Relaxed surfaces of TeTa2O8 (P21/c)

Miller indices refer to the conventional cell with roughly a = 9.8 Å, b = 4.9 Å, c = 5.4 Å, beta = 95.0°. A slab's termination, or an adsorbate's site, needn't be the most stable one. Unless it was free, the lattice is the bulk crystal's, which may come from another functional.

A (100) slab (32 O, 8 Ta and 4 Te atoms), relaxed in r2SCAN:
44
Lattice="4.8926 0 0 0 5.3914 0 0 0 33.4833" pbc="T T F"
O 1.014 0.411 7.436
O 1.433 3.107 7.436
O 3.461 0.011 8.131
O 3.878 2.706 8.131
Ta 2.335 1.58 8.205
Ta 0.112 4.276 8.205
O 1.81 1.666 10.022
O 0.637 4.362 10.022
O 3.951 0.683 11.276
O 3.388 3.379 11.276
Te 2.449 1.774 11.807
Te 4.89 4.47 11.807
O 1.511 0.164 12.325
O 0.935 2.859 12.325
O 3.097 1.887 13.599
O 4.242 4.583 13.599
O 0.896 1.099 15.032
O 1.551 3.795 15.032
Ta 2.461 2.231 15.367
Ta 4.878 4.926 15.367
O 3.289 0.458 16.163
O 4.05 3.154 16.163
O 1.603 2.162 17.32
O 0.843 4.858 17.32
Ta 2.431 0.39 18.116
Ta 0.015 3.085 18.116
O 3.997 1.521 18.451
O 3.342 4.217 18.451
O 1.795 0.733 19.884
O 0.651 3.429 19.884
O 3.381 2.457 21.158
O 3.957 5.152 21.158
Te 2.444 0.846 21.677
Te 0.003 3.542 21.677
O 0.941 1.937 22.207
O 1.505 4.633 22.207
O 3.083 0.954 23.461
O 4.256 3.65 23.461
Ta 2.558 1.04 25.279
Ta 4.781 3.736 25.279
O 1.431 2.61 25.352
O 1.015 5.305 25.352
O 3.879 2.209 26.047
O 3.46 4.904 26.047

A (21-1) slab (64 O, 16 Ta and 8 Te atoms), relaxed in r2SCAN with the first 35 atoms held:
88
Lattice="7.2804 0 0 0.0205 11.8878 0 0 0 28.061" pbc="T T F"
Te 0.352 2.019 11.705
Te 3.993 2.019 11.705
O 3.114 10.1 11.824
O 2.806 7.512 12.071
O 0.702 0.221 12.243
O 5.813 1.811 12.323
O 0.427 9.11 12.376
O 5.553 10.838 12.924
O 3.474 0.755 13.038
O 3.774 3.48 12.952
Ta 1.055 7.161 12.976
Ta 4.675 7.173 12.994
O 1.223 5.303 13.381
Ta 0.042 10.772 13.425
Ta 3.663 10.784 13.443
O 0.923 2.578 13.466
O 6.445 7.108 13.495
O 4.291 8.835 14.043
O 6.164 4.247 14.096
O 3.995 5.836 14.175
O 1.912 10.434 14.348
O 1.603 7.846 14.595
Te 0.705 4.039 14.714
Te 4.345 4.039 14.714
O 7.086 0.232 14.833
O 6.798 9.531 15.079
O 4.695 2.241 15.252
O 2.525 3.83 15.331
O 4.42 11.13 15.384
O 2.244 0.97 15.932
O 0.186 2.774 16.047
O 0.486 5.499 15.961
Ta 1.387 9.193 16.002
Ta 5.047 9.181 15.984
O 5.216 7.322 16.389
O 0.838 0.182 7.159
O 5.555 0.208 8.172
Te 3.615 0.009 8.773
Te 0.099 11.866 8.763
O 5.733 4.961 8.99
O 6.911 7.217 9.016
O 3.952 10.051 9.126
O 2.004 5.072 9.415
O 3.803 7.085 9.44
O 6.745 10.235 9.585
O 1.791 11.566 9.638
Ta 0.205 5.336 9.845
O 7.055 1.481 9.934
Ta 4.095 5.229 9.889
O 1.604 8.693 9.957
O 4.245 3.286 10.34
Ta 7.014 8.517 10.317
Ta 3.387 8.723 10.392
O 4.249 0.545 10.497
O 0.025 3.837 11.02
O 2.144 2.207 11.101
O 0.304 6.623 11.213
O 5.247 8.334 11.308
O 4.709 5.734 11.532
Ta 0.349 0.894 16.423
Ta 4.005 0.889 16.478
O 4.96 4.652 16.469
O 3.15 9.149 16.475
O 2.869 6.059 17.117
O 1.024 10.892 17.144
O 0.875 7.846 17.28
O 5.912 0.535 17.389
Te 1.094 5.952 17.644
O 5.556 9.855 17.609
Te 4.758 6.1 17.825
O 4.012 2.317 17.919
O 3.481 11.687 18.107
O 1.132 1.437 18.236
O 6.705 6.01 18.459
O 1.453 4.31 18.561
O 4.702 4.642 19.048
O 4.332 7.344 19.026
Ta 5.348 11.213 19.036
Ta 1.645 11.462 19.144
Ta 4.651 2.821 19.567
O 7.164 10.855 19.582
Ta 1.23 2.675 19.677
O 5.094 0.969 19.976
O 2.74 10.152 20.021
O 6.751 2.997 20.111
O 4.127 10.182 20.104
O 1.607 0.892 20.493
O 3.012 3.059 20.473

A (11-1) slab (48 O, 12 Ta and 6 Te atoms), relaxed in r2SCAN:
66
Lattice="7.2804 0 0 3.3085 10.3168 0 0 0 25.0701" pbc="T T F"
O 5.693 4.771 7.315
O 4.377 0.281 7.393
O 1.943 4.838 7.74
O 6.892 6.926 8.09
Ta 4.049 4.754 8.231
Ta 7.445 4.991 8.25
O 4.012 2.857 8.251
O 3.774 6.698 8.315
O 2 1.428 8.4
O 7.239 3.049 8.787
O 3.835 9.645 8.828
Te 3.924 1.068 8.922
Te 7.605 1.228 9.191
O 8.863 8.073 9.381
O 5.826 0.91 9.637
Ta 3.395 7.98 9.648
Ta 7.008 7.808 9.756
O 6.665 9.655 9.758
O 4.694 4.784 9.954
O 7.594 5.632 9.991
O 5.198 7.289 10.528
O 3.7 1.95 10.688
O 1.001 1.104 10.925
O 2.765 6.243 11.078
O 3.187 8.845 11.424
O 1.232 3.69 11.65
O 7.689 7.627 11.749
Ta 4.661 5.649 11.76
Ta 8.371 5.607 11.881
O 6.173 2.472 11.964
O 6.411 5.399 12.238
Te 0.705 2.109 12.535
Te 4.345 2.109 12.535
O 3.994 3.991 12.47
O 4.695 0.226 12.6
O 5.587 9.136 12.833
O 2.517 1.746 13.107
Ta 3.627 8.927 13.189
O 4.309 6.908 13.321
Ta 7.337 8.886 13.31
O 0.177 0.528 13.42
O 8.811 5.689 13.647
O 9.233 8.292 13.993
O 7.689 3.113 14.145
O 4.99 2.267 14.382
O 6.8 7.245 14.542
O 4.404 8.902 15.079
O 7.304 9.751 15.116
O 5.333 4.879 15.312
Ta 4.99 6.727 15.314
O 2.863 3.307 15.433
Ta 8.603 6.555 15.422
O 3.135 6.461 15.689
Te 1.085 2.989 15.88
Te 4.765 3.149 16.149
O 8.163 4.89 16.243
O 1.45 1.169 16.283
O 6.689 2.79 16.67
O 4.677 1.36 16.819
O 8.224 7.837 16.755
Ta 4.554 9.544 16.82
Ta 7.949 9.781 16.839
O 5.107 7.609 16.98
O 10.055 9.696 17.33
O 4.313 3.937 17.678
O 6.306 9.763 17.755
